Relaxed structures: F-43m InSb(110) on Cmce BaB2Se6(001)

3 cells of InSb(110) on 2 of BaB2Se6(001), with [1-1-2] along [010]; the film is strained by −0.2% and −3.7% in the plane and +1.7% along its normal. The learned potential PET-MAD placed the film on the substrate, for up to three pairs of terminations. DFT then relaxed up to 6 Å on each side of the interface, with the rest of the substrate held and the rest of the film rigid, and the same atoms of each slab alone.

The interface (16 B, 8 Ba, 30 In, 30 Sb and 48 Se atoms), relaxed in r2SCAN+rVV10:
132
Lattice="-4.3375 6.3585 0 -9.3212 -6.3585 0 0 0 56" pbc="T T F"
Se -5.186 -2.417 6.884
Se -2.694 3.942 6.884
Se -8.896 -3.186 7.244
Se -9.944 0.757 7.249
Se -3.114 0.757 7.249
Se -6.405 3.172 7.244
B -5.754 -3.843 8.252
B -10.48 -2.409 8.251
B -3.65 -2.409 8.251
B -3.262 2.515 8.252
Ba -6.852 0.021 8.618
Ba -0.023 0.021 8.618
Se -7.522 -3.446 9.172
Se -10.211 -0.619 9.176
Se -3.382 -0.619 9.176
Se -5.031 2.913 9.172
Se -8.679 2.708 9.78
Se -1.85 2.708 9.78
Se -6.39 -0.644 12.01
Se -3.898 5.715 12.01
Se -8.173 -3.853 12.475
Se -9.581 -0.155 12.475
Se -2.752 -0.155 12.475
Se -5.681 2.506 12.475
B -8.262 -5.636 13.449
Ba -4.661 -3.179 13.449
B -7.888 -0.722 13.449
B -1.059 -0.723 13.449
B -5.77 0.723 13.449
Ba -2.169 3.179 13.449
Se -7.978 -2.506 14.423
Se -10.907 0.155 14.423
Se -4.077 0.155 14.423
Se -5.486 3.853 14.423
Se -7.269 0.644 14.887
Se -0.439 0.644 14.887
Se -5.1 -2.535 17.16
Se -2.608 3.823 17.16
Se -8.738 -3.025 17.624
Se -10.146 0.674 17.624
Se -3.317 0.673 17.624
Se -6.246 3.334 17.624
B -5.72 -3.902 18.598
B -10.431 -2.457 18.598
B -3.602 -2.457 18.598
Ba -6.829 0 18.598
Ba 0 0 18.598
B -3.228 2.457 18.598
Se -7.413 -3.334 19.572
Se -10.342 -0.673 19.572
Se -3.512 -0.673 19.572
Se -4.921 3.025 19.572
Se -8.559 2.535 20.037
Se -1.73 2.535 20.037
Se -13.19 -0.554 22.247
Se -8.09 -3.709 22.686
Se -6.191 -0.54 22.676
Se -9.421 0.071 22.731
Se -2.789 -0.349 22.788
Se -5.67 2.412 23.213
Ba -2.208 3.144 23.505
B -8.199 -5.522 23.627
B -1.044 -0.667 23.671
B -7.878 -0.639 23.836
Ba -4.604 -3.104 23.867
B -5.617 0.685 24.287
Se -10.864 0.219 24.6
Se -8.168 -2.449 24.694
Se -5.187 4.042 24.901
Se -9.715 -5.497 25.043
Se -3.852 0.231 25.252
Se -7.365 0.582 25.461
Sb -5.972 -3.426 27.324
Sb -11.782 -1.567 27.417
In -8.138 -5.226 27.745
Sb -4.614 0.87 27.795
In -6.828 -0.83 27.883
In -4.873 3.619 28.091
Sb -9.869 -4.504 29.902
In -9.18 2.524 29.865
In -10.708 -1.822 29.987
In -2.941 0.408 30.013
Sb -8.439 -0.176 30.057
Sb -6.784 4.039 30.054
In -8.509 -4.952 32.326
Sb -6.16 -3.409 32.326
Sb -12.159 -1.29 32.326
In -6.848 -0.713 32.326
Sb -4.499 0.83 32.326
In -5.187 3.526 32.326
Sb -9.99 -4.469 34.673
In -10.678 -1.772 34.672
Sb -8.329 -0.23 34.673
In -3.018 0.347 34.672
In -9.017 2.467 34.672
Sb -6.668 4.009 34.673
In -8.509 -4.952 37.019
Sb -6.16 -3.409 37.019
Sb -12.159 -1.29 37.019
In -6.848 -0.713 37.019
Sb -4.499 0.83 37.019
In -5.187 3.526 37.019
Sb -9.99 -4.469 39.366
In -10.678 -1.772 39.366
Sb -8.329 -0.23 39.366
In -3.018 0.347 39.366
In -9.017 2.467 39.366
Sb -6.668 4.009 39.366
In -8.509 -4.952 41.712
Sb -6.16 -3.409 41.712
Sb -12.159 -1.29 41.712
In -6.848 -0.713 41.712
Sb -4.499 0.83 41.712
In -5.187 3.526 41.712
Sb -9.99 -4.469 44.059
In -10.678 -1.772 44.059
Sb -8.329 -0.23 44.059
In -3.018 0.347 44.059
In -9.017 2.467 44.059
Sb -6.668 4.009 44.059
Sb -6.204 -3.393 46.363
Sb -12.203 -1.274 46.363
Sb -4.543 0.846 46.363
In -8.571 -4.929 46.475
In -6.909 -0.69 46.475
In -5.248 3.549 46.475
In -10.236 -1.946 48.21
In -2.576 0.174 48.21
In -8.575 2.293 48.21
Sb -9.78 -4.562 49.034
Sb -8.119 -0.323 49.034
Sb -6.457 3.917 49.034

The strained slab of F-43m InSb(110) alone (30 In and 30 Sb atoms), relaxed in r2SCAN+rVV10:
60
Lattice="-4.3375 6.3585 0 -9.3212 -6.3585 0 0 0 35.84" pbc="T T F"
Sb -5.845 -3.445 7.065
Sb -11.844 -1.326 7.065
Sb -4.184 0.793 7.065
In -7.973 -5.063 7.896
In -6.312 -0.824 7.896
In -4.651 3.415 7.896
In -10.658 -1.685 9.624
In -2.998 0.434 9.624
In -8.997 2.553 9.624
Sb -9.946 -4.393 9.751
Sb -8.285 -0.154 9.751
Sb -6.624 4.085 9.751
In -8.413 -4.888 12.053
Sb -6.064 -3.346 12.053
Sb -12.063 -1.227 12.053
In -6.752 -0.649 12.053
Sb -4.403 0.893 12.053
In -5.091 3.59 12.053
Sb -9.894 -4.406 14.4
In -10.582 -1.709 14.399
Sb -8.233 -0.167 14.4
In -2.922 0.411 14.399
In -8.921 2.53 14.399
Sb -6.572 4.072 14.4
In -8.413 -4.888 16.746
Sb -6.064 -3.346 16.746
Sb -12.063 -1.227 16.746
In -6.752 -0.649 16.746
Sb -4.403 0.893 16.746
In -5.091 3.59 16.746
Sb -9.894 -4.406 19.093
In -10.582 -1.709 19.093
Sb -8.233 -0.167 19.093
In -2.922 0.411 19.093
In -8.921 2.53 19.093
Sb -6.572 4.072 19.093
In -8.413 -4.888 21.439
Sb -6.064 -3.346 21.44
Sb -12.063 -1.227 21.44
In -6.752 -0.649 21.439
Sb -4.403 0.893 21.44
In -5.091 3.59 21.439
Sb -9.894 -4.406 23.786
In -10.582 -1.709 23.786
Sb -8.233 -0.167 23.786
In -2.922 0.411 23.786
In -8.921 2.53 23.786
Sb -6.572 4.072 23.786
Sb -6.108 -3.33 26.09
Sb -12.107 -1.21 26.09
Sb -4.447 0.909 26.09
In -8.475 -4.866 26.202
In -6.813 -0.627 26.202
In -5.152 3.612 26.202
In -10.14 -1.882 27.937
In -2.48 0.237 27.937
In -8.479 2.357 27.937
Sb -9.684 -4.498 28.761
Sb -8.023 -0.259 28.761
Sb -6.362 3.98 28.761
